Relaxed structures from a DFT study of the gas-phase protolysis Pt(MeCp)(CH3)3 + CH3OH → Pt(CH3O)(CH3)3 + MeCpH; MeCpH: 1-methylcyclopentadiene

They can include metastable forms and fragments. Learned potentials proposed many of the starting structures.

The products' complex (10 C, 20 H, 1 O and 1 Pt atoms, singlet), relaxed in ωB97X-D3(BJ):
32
pbc="F F F"
Pt -0.393 -0.187 -0.989
C -0.423 -1.773 0.302
H -0.132 -2.726 -0.163
H 0.224 -1.611 1.178
H -1.472 -1.859 0.635
C 1.515 -0.888 -1.098
H 1.995 -0.974 -0.115
H 1.567 -1.856 -1.613
H 2.037 -0.126 -1.701
C -0.877 -1.426 -2.509
H -1.976 -1.423 -2.599
H -0.53 -2.457 -2.355
H -0.45 -1.033 -3.445
C 1.451 -0.054 3.727
H 1.112 0.464 4.64
H 2.55 -0.047 3.713
H 1.115 -1.101 3.808
C 0.887 0.592 2.5
C 1.557 1.101 1.443
H 2.643 1.133 1.33
C 0.597 1.598 0.441
H 0.849 2.2 -0.433
C -0.678 1.364 0.892
H -1.58 1.785 0.448
C -0.596 0.763 2.271
H -1.012 1.486 2.998
C -1.774 1.438 -3.174
H -2.206 2.439 -3.363
H -0.995 1.263 -3.944
H -2.577 0.695 -3.351
O -1.26 1.39 -1.875
H -1.166 -0.17 2.399
